Relaxed crystal structures

Ge2Sb2TeSe4 (P-3m1), relaxed in r2SCAN+D4:
{"group": "P-3m1", "cell": {"a": 4.053, "c": 16.388}, "sites": [["Ge", "2d", "1/3", "2/3", 0.1096], ["Sb", "2c", 0, 0, 0.3195], ["Te", "1a", 0, 0, 0], ["Se", "2d", "1/3", "2/3", 0.412], ["Se", "2d", "1/3", "2/3", 0.7958]]}

Ge4Se3I2 (P-3m1), relaxed in r2SCAN+D4:
{"group": "P-3m1", "cell": {"a": 4.058, "c": 16.766}, "sites": [["Ge", "2d", "1/3", "2/3", 0.0957], ["Ge", "2c", 0, 0, 0.2852], ["Se", "1a", 0, 0, 0], ["I", "2d", "1/3", "2/3", 0.3951], ["Se", "2d", "1/3", "2/3", 0.807]]}

GeSe (Fm-3m), relaxed in r2SCAN+D4:
{"group": "Fm-3m", "cell": {"a": 5.596}, "sites": [["Ge", "4a", 0, 0, 0], ["Se", "4b", 0.5, 0.5, 0.5]]}

Ge5H2I2 (P-3m1), relaxed in r2SCAN+D4:
{"group": "P-3m1", "cell": {"a": 4.064, "c": 15.361}, "sites": [["Ge", "1a", 0, 0, 0], ["I", "2d", "1/3", "2/3", 0.8816], ["H", "2d", "1/3", "2/3", 0.2714], ["Ge", "2d", "1/3", "2/3", 0.3716], ["Ge", "2c", 0, 0, 0.4206]]}

Ge3Si2H2I2 (P-3m1), relaxed in r2SCAN+D4:
{"group": "P-3m1", "cell": {"a": 4, "c": 15.352}, "sites": [["Ge", "1a", 0, 0, 0], ["I", "2d", "1/3", "2/3", 0.8797], ["H", "2d", "1/3", "2/3", 0.2759], ["Si", "2d", "1/3", "2/3", 0.373], ["Ge", "2c", 0, 0, 0.4203]]}

CdGa2Ge2Te2I2 (P-3m1), relaxed in r2SCAN+D4:
{"group": "P-3m1", "cell": {"a": 4.108, "c": 18.872}, "sites": [["Cd", "1a", 0, 0, 0], ["I", "2d", "1/3", "2/3", 0.9054], ["Te", "2c", 0, 0, 0.2856], ["Ga", "2d", "1/3", "2/3", 0.3508], ["Ge", "2d", "1/3", "2/3", 0.4794]]}

CdGa2Ge2Te2Br2 (P-3m1), relaxed in r2SCAN+D4:
{"group": "P-3m1", "cell": {"a": 4.043, "c": 18.117}, "sites": [["Cd", "1a", 0, 0, 0], ["Br", "2d", "1/3", "2/3", 0.915], ["Te", "2c", 0, 0, 0.2745], ["Ga", "2d", "1/3", "2/3", 0.344], ["Ge", "2d", "1/3", "2/3", 0.4779]]}

CdGa2Ge2Te2Cl2 (P-3m1), relaxed in r2SCAN+D4:
{"group": "P-3m1", "cell": {"a": 4.014, "c": 17.484}, "sites": [["Cd", "1a", 0, 0, 0], ["Cl", "2d", "1/3", "2/3", 0.9232], ["Te", "2c", 0, 0, 0.2654], ["Ga", "2d", "1/3", "2/3", 0.3381], ["Ge", "2d", "1/3", "2/3", 0.4768]]}

CdGa2Ge2Te2Br2 (R-3m), relaxed in r2SCAN+D4:
{"group": "R-3m", "cell": {"a": 4.042, "c": 54.331}, "sites": [["Cd", "3a", 0, 0, 0], ["Br", "6c", 0, 0, 0.305], ["Te", "6c", 0, 0, 0.4248], ["Ga", "6c", 0, 0, 0.2187], ["Ge", "6c", 0, 0, 0.174]]}

CdGa2Ge2Te2Br2 (P-3m1), relaxed in r2SCAN+D4:
{"group": "P-3m1", "cell": {"a": 4.042, "c": 36.165}, "sites": [["Br", "2d", "1/3", "2/3", 0.0445], ["Cd", "2d", "1/3", "2/3", 0.9129], ["Br", "2c", 0, 0, 0.1297], ["Te", "2d", "1/3", "2/3", 0.2245], ["Ga", "2c", 0, 0, 0.2594], ["Ge", "2c", 0, 0, 0.3265], ["Ge", "2d", "1/3", "2/3", 0.6514], ["Ga", "2d", "1/3", "2/3", 0.5844], ["Te", "2d", "1/3", "2/3", 0.4505]]}
